Relaxed structures from a DFT study of these cases:
- a regular As-As bond with added 2 H near the interface of Al2O3 on As-terminated In0.5Ga0.5As(001)
- a regular As-As bond near the interface of Al2O3 on As-terminated In0.5Ga0.5As(001)

They can include metastable forms and reference structures, such as a clean host or a free molecule. Learned potentials proposed many of the starting structures, and made any amorphous part.

A periodic cell (Al58As56Ga24H6In24O81), relaxed in r2SCAN:
249
Lattice="11.849 0 0 0 11.7451 0 -0.5169 -0.4714 31.2563" pbc="T T T"
As 0.94 0.758 0.239
As 7.939 2.081 0.225
As 4.15 4.732 0.216
As 8.131 7.758 0.266
As 10.694 4.895 0.413
H 5.259 5.762 0.371
As 0.718 6.558 0.502
As 3.492 9.389 0.649
As 9.617 9.723 0.637
In -0.015 2.798 1.56
In 5.819 8.751 1.558
Ga 2.678 11.509 1.608
Ga 8.54 0.037 1.741
In 5.747 2.981 1.685
Ga 2.656 5.758 1.915
Ga 9.036 5.981 1.871
In 11.721 8.661 1.887
As 4.136 1.346 3.018
As 10.107 1.428 3.101
As 7.421 4.454 3.113
As 4.218 7.233 3.193
As 7.279 10.21 3.213
As 1.447 4.156 3.302
As 1.426 10.179 3.312
As 10.173 7.33 3.519
In 5.689 -0.035 4.645
Ga 8.724 2.873 4.578
In 11.618 -0.069 4.666
Ga 2.883 2.771 4.677
In 5.756 5.762 4.696
Ga 2.842 8.687 4.682
In 11.756 5.69 4.783
Ga 8.69 8.8 4.767
As 1.452 1.352 6.127
As 7.357 1.409 6.084
As 4.205 4.25 6.166
As 10.058 4.274 6.163
As 1.491 7.233 6.173
As 7.33 7.273 6.161
As 4.158 10.204 6.152
As 10.075 10.232 6.202
Ga 2.789 -0.097 7.622
Ga 8.707 -0.037 7.602
In 11.717 2.836 7.607
Ga 2.838 5.753 7.603
Ga 8.716 5.803 7.605
In 11.706 8.714 7.616
In 5.763 8.751 7.637
In 5.803 2.824 7.65
As 4.169 1.367 9.1
As 10.103 1.379 9.067
As 1.447 4.335 9.079
As 7.37 4.344 9.097
As 4.184 7.226 9.064
As 10.084 7.261 9.088
As 1.441 10.192 9.101
As 7.371 10.231 9.084
Ga 2.814 2.874 10.538
Ga 8.768 2.87 10.509
Ga 2.828 8.692 10.509
In -0.17 -0.082 10.567
In 5.775 -0.086 10.583
In -0.171 5.784 10.561
In 5.748 5.785 10.583
Ga 8.733 8.763 10.555
As 1.424 1.439 11.993
As 7.39 1.447 11.979
As 10.118 4.267 12.028
As 1.433 7.285 11.987
As 7.348 7.285 12.01
As 4.215 10.105 11.995
As 4.16 4.312 12.072
As 10.092 10.218 12.066
Ga 2.834 -0.091 13.302
Ga 8.709 5.767 13.392
Ga 8.738 0.035 13.479
In 5.834 2.867 13.526
Ga 2.734 5.806 13.47
In -0.103 8.76 13.51
In -0.127 2.862 13.591
In 5.807 8.713 13.596
As 4.226 1.243 14.793
As 10.124 7.153 14.817
As 1.468 10.383 14.874
As 7.352 4.439 14.997
As 4.067 7.238 14.981
As 7.448 10.299 14.952
As 10.108 1.409 15.082
As 1.458 4.37 15.059
Ga 2.926 2.705 16.246
Ga 9.005 8.833 16.21
Ga 2.798 8.898 16.303
In 5.652 -0.203 16.46
Ga 8.716 2.98 16.456
In 5.578 5.737 16.522
In 11.552 5.75 16.528
In -0.117 -0.085 16.595
As 7.236 7.604 17.476
As 0.765 7.983 17.501
H 8.457 0.38 17.747
H 8.237 6.488 17.744
As 7.339 1.408 17.767
As 1.358 1.757 17.816
As 4.603 3.596 17.754
As 10.733 9.55 17.912
As 4.189 10.003 18.049
H 3.144 11.095 18.167
As 9.994 4.434 18.257
H 1.15 7.786 18.952
Al 2.933 3.916 19.398
Al -0.117 3.603 19.796
O 1.374 4.676 19.773
O 6.82 5.882 19.844
O 9.534 11.425 19.774
Al 8.59 5.69 19.947
Al 6.899 7.815 19.915
O 6.855 9.585 20.125
Al 1.584 1.048 20.161
Al 7.421 1.714 20.204
O 4.419 0.369 20.332
O -0.044 1.848 20.259
O 8.742 7.457 20.434
O 9.098 2.262 20.539
Al 8.243 10.613 20.544
Al 10.327 0.952 20.569
O 3.783 5.119 20.565
Al 5.52 10.796 20.57
O 2.725 2.502 20.719
O 6.067 2.78 20.723
Al 4.472 1.968 20.824
O 7.034 0.129 20.925
Al 5.42 5.727 20.893
Al 2.098 5.817 21.047
O 5.404 7.505 21.065
O 1.237 -0.236 21.264
O 2.603 7.496 21.411
O 11.091 3.894 21.517
O 8.682 4.933 21.578
O 0.349 6.395 21.601
Al 9.82 8.21 21.684
O -0.341 8.882 21.867
O 9.053 9.816 21.907
Al 9.328 3.319 21.98
Al 4.101 8.304 22.012
O 4.692 10.021 22.006
O 10.479 0.61 22.327
O 6.204 5.12 22.421
Al 1.052 7.826 22.408
Al 0.645 10.368 22.391
O 4.402 2.651 22.537
Al 6.171 3.32 22.481
O 1.934 4.744 22.51
O 7.782 2.53 22.646
Al 0.128 4.973 22.589
Al 2.678 3.184 22.728
Al 7.904 5.872 22.914
O 9.275 7.119 23.009
O 1.92 9.356 23.052
Al 9.721 10.779 23.248
Al 11.397 1.781 23.324
O 1.224 2.364 23.292
O 10.102 2.96 23.628
Al 4.775 10.952 23.575
O 5.873 0.722 23.745
O 4.087 7.689 23.716
O 11.406 10.661 23.857
O 8.449 -0.025 24.016
Al 7.463 1.442 24.008
O 3.518 0.488 24.116
O 1.215 7.26 24.105
O 7.073 7.018 24.241
O 6.107 3.13 24.327
O 11.415 5.136 24.295
Al 4.615 1.922 24.429
O 8.305 4.817 24.368
O 6.112 9.972 24.365
O 9.037 9.393 24.548
O 3.189 3.275 24.614
Al 8.792 7.67 24.643
Al 2.563 8.527 24.575
Al 5.374 7.153 24.785
Al 9.947 4.242 24.87
O 3.747 9.939 24.853
O -0.057 1.366 25.015
Al 7.69 10.407 24.965
Al 6.673 4.613 25.107
Al 1.504 2.366 25.198
O 5.101 5.449 25.272
Al 0.807 6.013 25.315
Al -0.142 -0.322 25.416
Al 3.004 -0.322 25.672
O 7.885 1.631 25.8
Al 3.589 4.583 25.805
O 2.472 5.872 25.941
O 9.542 6.925 25.986
Al 5.294 9.817 25.989
O 1.347 10.717 25.962
O 0.954 3.676 26.219
O 2.437 1.281 26.275
O 4.918 1.953 26.258
O 5.31 8.058 26.316
O 2.226 8.409 26.336
O 9.849 3.413 26.424
O 10.299 -0.006 26.487
Al 9.513 1.623 26.593
O 7.082 10.222 26.6
Al 6.54 2.307 26.745
O 6.82 4.07 26.752
O 0.289 6.66 26.895
O 4.402 11.091 26.875
Al 10.591 7.501 27.242
O 11.136 9.205 27.269
Al 1.128 9.522 27.357
Al 3.48 2.007 27.531
O 3.486 3.826 27.45
Al 2.129 6.945 27.475
Al 1.085 3.634 27.963
Al 10.601 10.774 27.995
Al 5.194 7.586 28.05
Al 9.676 3.68 28.271
Al 6.747 4.817 28.349
O 3.821 6.495 28.252
Al 7.662 9.991 28.266
O 9.36 1.905 28.36
O 6.877 1.987 28.411
O 6.579 6.552 28.435
O 8.382 8.442 28.387
O 0.434 11.091 28.395
O 1.826 2.103 28.604
Al 4.73 11.192 28.641
O 11.332 4.072 28.671
O 1.666 5.256 28.706
O 1.757 8.407 28.675
O 9.025 11.088 28.72
O 8.456 4.879 28.764
O 10.333 6.728 28.842
O 4.688 9.129 28.778
O 4.429 1.311 28.901
Al 3.6 4.861 28.975
O 6.523 11.148 29.019
Al 8.433 6.834 29.097
Al 7.983 0.784 29.197
O 5.408 4.064 29.206
O 2.949 11.007 29.164
Al 1.53 0.434 29.342
Al -0.109 5.689 29.372
Al 3.046 9.248 29.584
Al 5.656 2.323 29.688
H 9.526 9.442 30.463

A periodic cell (Al58As56Ga24H6In24O81, charge +1, net moment 1 μB), relaxed in r2SCAN:
249
Lattice="11.849 0 0 0 11.7451 0 -0.5169 -0.4714 31.2563" pbc="T T T"
As 0.89 0.705 0.216
As 4.119 4.689 0.228
As 7.964 2.062 0.301
As 8.088 7.724 0.258
As 10.602 4.782 0.404
H 5.229 5.7 0.471
As 0.626 6.454 0.527
As 3.429 9.316 0.65
As 9.57 9.675 0.657
In 11.763 2.712 1.568
In 5.753 8.691 1.563
Ga 2.6 11.431 1.605
In 5.682 2.89 1.694
Ga 8.959 5.898 1.848
Ga 8.497 11.713 1.765
Ga 2.582 5.674 1.917
In 11.647 8.566 1.895
As 4.054 1.263 3.003
As 10.052 1.344 3.117
As 7.34 4.38 3.1
As 4.141 7.155 3.179
As 7.213 10.138 3.211
As 1.374 4.07 3.297
As 1.345 10.095 3.296
As 10.082 7.239 3.508
Ga 8.639 2.79 4.551
In 5.601 11.623 4.625
Ga 2.8 2.676 4.666
In 5.663 5.67 4.675
Ga 2.753 8.6 4.654
In 11.539 11.569 4.663
In 11.664 5.595 4.761
Ga 8.599 8.703 4.755
As 1.371 1.246 6.107
As 7.268 1.327 6.05
As 4.116 4.16 6.144
As 9.962 4.176 6.129
As 1.398 7.146 6.136
As 7.231 7.177 6.139
As 4.059 10.117 6.114
As 9.983 10.133 6.186
In 5.711 2.729 7.618
In 11.609 2.72 7.554
Ga 2.733 5.66 7.556
Ga 8.612 5.689 7.561
In 11.606 8.604 7.584
In 5.642 8.653 7.586
Ga 2.699 11.543 7.599
Ga 8.605 11.616 7.558
As 9.996 1.281 9.028
As 1.334 4.228 9.002
As 4.07 7.132 9.02
As 9.978 7.133 9.03
As 7.245 10.14 9.011
As 4.076 1.272 9.062
As 7.265 4.246 9.075
As 1.343 10.076 9.068
Ga 8.587 8.637 10.434
Ga 2.704 2.79 10.457
Ga 8.66 2.761 10.473
In 11.555 5.634 10.488
In 5.631 5.701 10.534
Ga 2.705 8.565 10.482
In 11.574 11.55 10.503
In 5.687 11.571 10.535
As 1.318 1.358 11.903
As 1.316 7.093 11.937
As 4.11 10.011 11.926
As 9.939 10.068 11.911
As 7.298 1.337 11.961
As 4.028 4.228 12.006
As 9.998 4.16 12.001
As 7.222 7.207 11.96
Ga 2.72 -0.178 13.19
Ga 8.549 5.657 13.328
In 11.5 8.534 13.313
Ga 8.681 -0.128 13.388
In 5.738 2.835 13.43
In 11.605 2.716 13.524
Ga 2.621 5.661 13.472
In 5.669 8.634 13.543
As 1.201 10.222 14.549
As 4.125 1.195 14.68
As 9.944 7.02 14.792
As 7.358 10.188 14.905
As 9.999 1.263 15.002
As 7.223 4.37 14.955
As 3.928 7.168 14.955
As 1.312 4.179 15.086
Ga 2.467 8.836 16.039
Ga 2.849 2.555 16.248
Ga 8.814 8.646 16.235
In 5.762 -0.016 16.339
Ga 8.776 3.004 16.383
In 11.537 11.363 16.359
In 5.486 5.68 16.472
In 11.433 5.66 16.473
H 5.856 8.856 17.13
As 0.616 7.909 17.419
As 6.818 7.751 17.503
As 3.546 10.592 17.463
H 8.489 0.39 17.74
As 1.858 0.626 17.666
As 4.553 3.52 17.686
As 7.398 1.442 17.8
As 10.565 9.423 17.861
As 10.007 4.562 18.39
H 1.109 7.744 18.842
H 3.559 10.082 18.893
Al 3.077 4.005 19.423
O 9.713 -0.169 19.742
O 1.484 4.71 19.799
O 0.076 2.029 19.932
Al -0.11 3.84 19.931
O 6.961 5.971 19.898
Al 6.981 7.913 19.946
Al 1.619 1.088 20.069
Al 8.731 5.8 20.061
O 6.966 9.719 20.133
O 4.657 0.358 20.329
Al 7.525 1.812 20.25
O 2.835 2.447 20.408
Al 10.472 1.138 20.517
O 8.806 7.593 20.459
Al 8.437 10.72 20.482
O 9.191 2.402 20.575
O 3.895 5.204 20.557
O 6.115 2.818 20.742
Al 4.523 1.974 20.79
Al 5.798 10.932 20.825
Al 5.533 5.82 20.907
O 7.28 0.228 21.05
Al 2.203 5.879 21.07
O 5.488 7.602 21.086
O 1.224 -0.092 21.265
O 2.698 7.565 21.424
O 0.45 6.425 21.631
O 11.24 3.858 21.686
O 8.81 5.027 21.686
Al 9.902 8.309 21.714
O -0.24 8.943 21.852
O 9.19 9.942 21.883
Al 9.379 3.382 22.081
Al 4.189 8.377 22.063
O 4.822 10.092 22.092
O 10.59 0.829 22.297
O 6.269 5.188 22.438
Al 1.141 7.901 22.403
Al 0.717 10.453 22.383
O 4.382 2.726 22.491
Al 6.185 3.386 22.49
O 2.065 4.843 22.561
O 7.818 2.628 22.676
Al 0.247 5.047 22.689
Al 2.79 3.34 22.991
Al 7.963 5.959 22.984
O 9.349 7.222 23.032
O 2.013 9.449 23.036
Al 9.788 10.93 23.224
Al -0.384 1.948 23.376
O 1.312 2.505 23.404
O 5.928 0.813 23.739
O 10.121 3.06 23.749
Al 4.837 11.03 23.659
O 4.156 7.76 23.754
O -0.387 10.771 23.819
O 8.528 0.094 24.03
Al 7.516 1.541 24.04
O 1.275 7.368 24.111
O 3.585 0.562 24.19
O 7.138 7.153 24.235
O 6.12 3.2 24.334
O -0.355 5.221 24.371
O 6.197 10.097 24.432
Al 4.695 1.968 24.525
O 8.329 4.912 24.451
O 9.117 9.509 24.545
Al 2.63 8.621 24.598
O 3.313 3.351 24.732
Al 8.862 7.788 24.657
Al 5.453 7.236 24.825
O 3.822 10.006 24.893
O -0.001 1.419 25.039
Al 9.988 4.366 24.973
Al 7.79 10.521 25.011
Al 6.709 4.639 25.173
Al 1.536 2.389 25.315
O 5.172 5.537 25.327
Al -0.104 -0.272 25.418
Al 0.844 6.178 25.358
Al 3.065 -0.275 25.736
O 7.928 1.699 25.842
Al 3.664 4.682 25.908
O 1.395 10.755 25.937
O 2.492 5.925 25.975
O 9.623 7.005 25.975
Al 5.393 9.893 26.051
O 4.998 1.974 26.326
O 1.006 3.68 26.324
O 2.503 1.317 26.357
O 5.386 8.136 26.355
O 2.285 8.46 26.351
O 10.348 0.065 26.507
O 9.889 3.497 26.506
Al 9.568 1.703 26.639
O 7.185 10.296 26.643
Al 6.605 2.331 26.846
O 6.837 4.095 26.811
O 0.325 6.763 26.947
O 4.464 11.133 26.934
Al 10.598 7.595 27.294
O 11.182 9.288 27.29
Al 1.175 9.577 27.364
O 3.569 3.882 27.517
Al 2.176 7.006 27.524
Al 3.544 2.06 27.612
Al 10.678 10.862 28.027
Al 1.138 3.676 28.054
Al 5.245 7.644 28.086
O 3.876 6.543 28.271
Al 7.758 10.028 28.305
O 9.426 1.943 28.412
Al 9.731 3.723 28.376
Al 6.79 4.868 28.399
O 6.628 6.605 28.439
O 8.48 8.468 28.367
O 0.529 11.162 28.373
O 6.951 2.035 28.505
O 1.907 2.159 28.687
O -0.457 4.125 28.743
O 1.718 5.333 28.736
O 1.804 8.472 28.686
Al 4.8 11.232 28.706
O 8.499 4.938 28.791
O 4.737 9.176 28.828
O 9.107 11.127 28.773
O 10.377 6.776 28.873
O 4.509 1.354 28.957
Al 3.659 4.92 29.039
Al 8.477 6.871 29.127
O 6.599 11.17 29.059
O 3.021 11.062 29.237
Al 8.05 0.811 29.273
O 5.471 4.122 29.283
Al 1.591 0.475 29.395
Al -0.049 5.763 29.381
Al 3.087 9.295 29.622
Al 5.712 2.378 29.774
H 9.495 9.415 30.491

A periodic cell (Al58As56Ga24H6In24O81, charge +2), relaxed in r2SCAN:
249
Lattice="11.849 0 0 0 11.7451 0 -0.5169 -0.4714 31.2563" pbc="T T T"
As 0.915 0.705 0.239
As 4.135 4.707 0.223
As 7.961 2.061 0.267
As 8.127 7.736 0.264
As 10.644 4.831 0.413
H 5.242 5.73 0.425
As 0.667 6.493 0.508
As 9.609 9.696 0.646
As 3.484 9.369 0.667
In 5.825 8.733 1.54
In 11.802 2.745 1.563
Ga 2.643 11.479 1.642
In 5.722 2.931 1.676
Ga 8.529 -0.003 1.752
Ga 2.612 5.704 1.907
Ga 9.006 5.934 1.872
In 11.698 8.608 1.884
As 4.108 1.308 3.016
As 10.083 1.387 3.112
As 7.383 4.413 3.102
As 4.171 7.207 3.155
As 7.26 10.172 3.219
As 1.412 4.104 3.299
As 1.387 10.13 3.316
As 10.14 7.288 3.515
Ga 8.686 2.834 4.569
In 5.653 11.662 4.634
Ga 2.849 2.723 4.672
In 5.72 5.729 4.667
Ga 2.807 8.637 4.675
In 11.581 11.625 4.666
In 11.719 5.641 4.766
Ga 8.659 8.751 4.764
As 1.427 1.29 6.118
As 7.321 1.36 6.066
As 4.173 4.215 6.141
As 10.021 4.228 6.147
As 7.289 7.222 6.145
As 4.122 10.155 6.135
As 1.455 7.178 6.158
As 10.04 10.182 6.199
Ga 8.666 -0.086 7.583
In 5.769 2.779 7.621
In 11.677 2.774 7.571
Ga 2.801 5.701 7.583
Ga 8.675 5.746 7.586
In 5.72 8.699 7.614
In 11.67 8.657 7.595
Ga 2.759 11.589 7.615
As 10.064 1.328 9.042
As 1.414 4.262 9.038
As 4.144 7.175 9.042
As 4.144 1.317 9.077
As 7.332 4.285 9.08
As 10.044 7.203 9.062
As 1.41 10.121 9.086
As 7.328 10.176 9.057
In 11.645 -0.141 10.518
Ga 2.781 2.817 10.502
Ga 8.727 2.807 10.489
In 5.709 5.736 10.548
In 11.631 5.695 10.501
Ga 2.782 8.616 10.502
Ga 8.682 8.701 10.515
In 5.75 -0.136 10.559
As 1.383 1.384 11.947
As 7.367 1.383 11.978
As 10.079 4.202 12.003
As 4.129 4.253 12.037
As 1.391 7.152 11.951
As 7.313 7.218 11.986
As 4.184 10.05 11.961
As 10.05 10.161 12.005
Ga 2.791 -0.146 13.247
Ga 8.665 5.691 13.365
In -0.198 8.625 13.393
Ga 8.73 -0.043 13.453
In -0.167 2.786 13.545
In 5.808 2.834 13.491
Ga 2.7 5.701 13.462
In 5.763 8.652 13.554
As 4.17 1.225 14.734
As 1.386 10.236 14.701
As 10.049 7.083 14.798
As 4.04 7.149 14.934
As 7.443 10.217 14.908
As 7.344 4.372 14.999
As 10.09 1.364 15.085
As 1.38 4.26 15.078
Ga 2.755 8.864 16.182
In 5.681 -0.18 16.343
Ga 2.881 2.636 16.257
Ga 8.909 8.695 16.251
In -0.237 11.398 16.428
Ga 8.688 2.924 16.487
In 5.552 5.667 16.5
In 11.527 5.744 16.493
H 5.872 8.802 17.121
As 6.921 7.72 17.465
As 0.755 7.944 17.469
H 2.913 11.44 17.598
As 1.775 0.855 17.68
As 4.577 3.539 17.719
H 8.441 0.338 17.772
As 7.323 1.364 17.806
As 4.164 10.008 17.839
As 10.664 9.432 17.906
As 9.98 4.508 18.258
H 1.15 7.726 18.914
Al 3.027 3.983 19.417
O 9.634 -0.232 19.74
O 1.416 4.68 19.751
O 6.878 5.911 19.845
Al -0.16 3.778 19.887
Al 6.934 7.862 19.916
O 0.006 1.984 19.953
Al 8.633 5.721 20
Al 1.576 1.09 20.104
O 6.92 9.654 20.106
O 4.545 0.352 20.312
Al 7.46 1.767 20.256
O 8.777 7.504 20.409
Al 10.406 1.072 20.508
O 9.137 2.354 20.534
O 2.776 2.464 20.463
O 3.827 5.178 20.549
Al 8.351 10.675 20.495
O 6.061 2.793 20.731
Al 5.668 10.86 20.703
Al 4.47 1.955 20.806
Al 5.471 5.776 20.891
O 7.164 0.172 20.997
Al 2.136 5.853 21.045
O 5.451 7.553 21.064
O 1.177 -0.12 21.26
O 2.643 7.53 21.408
O 11.155 3.881 21.609
O 8.74 4.974 21.623
O 0.389 6.406 21.599
Al 9.858 8.251 21.675
O -0.295 8.911 21.839
O 9.125 9.874 21.869
Al 9.336 3.34 22.04
Al 4.142 8.339 22.027
O 4.759 10.052 22.046
O 10.532 0.769 22.28
O 6.226 5.15 22.414
Al 1.091 7.87 22.391
Al 0.668 10.419 22.371
O 4.347 2.694 22.5
Al 6.149 3.35 22.48
O 1.991 4.798 22.522
O 7.779 2.571 22.639
Al 0.181 5.02 22.65
Al 2.726 3.295 22.946
Al 7.919 5.914 22.945
O 9.303 7.168 22.998
O 1.955 9.412 23.029
Al 9.735 10.841 23.225
Al 11.415 1.869 23.368
O 1.251 2.453 23.369
Al 4.798 10.988 23.616
O 5.887 0.772 23.723
O 10.095 3.02 23.696
O 4.114 7.723 23.724
O 11.417 10.735 23.811
O 8.481 0.036 24.006
Al 7.477 1.489 24.013
O 1.235 7.319 24.093
O 3.542 0.523 24.158
O 7.099 7.095 24.217
O 6.093 3.163 24.317
O -0.4 5.183 24.339
O 8.299 4.863 24.405
O 6.149 10.045 24.399
Al 4.648 1.934 24.489
O 9.071 9.455 24.523
Al 8.821 7.731 24.631
Al 2.589 8.578 24.578
O 3.249 3.316 24.699
Al 5.409 7.196 24.796
Al 9.954 4.317 24.931
O 3.778 9.968 24.868
O -0.047 1.384 25.038
Al 7.737 10.468 24.986
Al 6.678 4.614 25.143
Al 1.496 2.362 25.288
O 5.132 5.495 25.299
Al 0.811 6.118 25.337
Al -0.141 -0.313 25.41
Al 3.025 -0.309 25.706
O 7.898 1.661 25.811
Al 3.625 4.64 25.877
O 1.357 10.725 25.937
O 2.464 5.891 25.954
O 9.584 6.963 25.958
Al 5.341 9.852 26.019
O 2.464 1.286 26.327
O 4.957 1.949 26.295
O 0.964 3.658 26.296
O 5.347 8.094 26.33
O 2.246 8.426 26.336
O 10.306 0.016 26.491
O 9.856 3.455 26.466
Al 9.535 1.658 26.609
O 7.135 10.255 26.619
Al 6.57 2.304 26.803
O 6.817 4.069 26.782
O 0.296 6.714 26.927
O 4.423 11.099 26.908
Al 10.576 7.55 27.265
O 11.152 9.244 27.274
Al 1.144 9.541 27.356
O 3.529 3.845 27.49
Al 2.147 6.969 27.499
Al 3.508 2.025 27.58
Al 1.103 3.642 28.028
Al 10.636 10.815 28.009
Al 5.217 7.606 28.062
Al 9.698 3.692 28.324
O 3.846 6.508 28.253
Al 7.712 9.999 28.283
O 9.392 1.913 28.381
Al 6.763 4.832 28.376
O 6.6 6.569 28.439
O 8.435 8.442 28.361
O 0.481 11.121 28.381
O 6.915 2 28.463
O 1.868 2.121 28.66
O 11.354 4.091 28.721
O 1.688 5.289 28.722
O 1.778 8.431 28.679
Al 4.764 11.2 28.677
O 8.472 4.898 28.779
O 4.711 9.138 28.806
O 9.066 11.095 28.752
O 4.469 1.32 28.933
O 10.346 6.744 28.852
Al 3.628 4.884 29.01
O 6.561 11.146 29.039
Al 8.45 6.842 29.106
Al 8.018 0.784 29.235
O 2.986 11.02 29.214
O 5.438 4.082 29.251
Al 1.562 0.441 29.374
Al -0.081 5.728 29.362
Al 3.066 9.255 29.601
Al 5.683 2.34 29.732
H 9.515 9.426 30.473
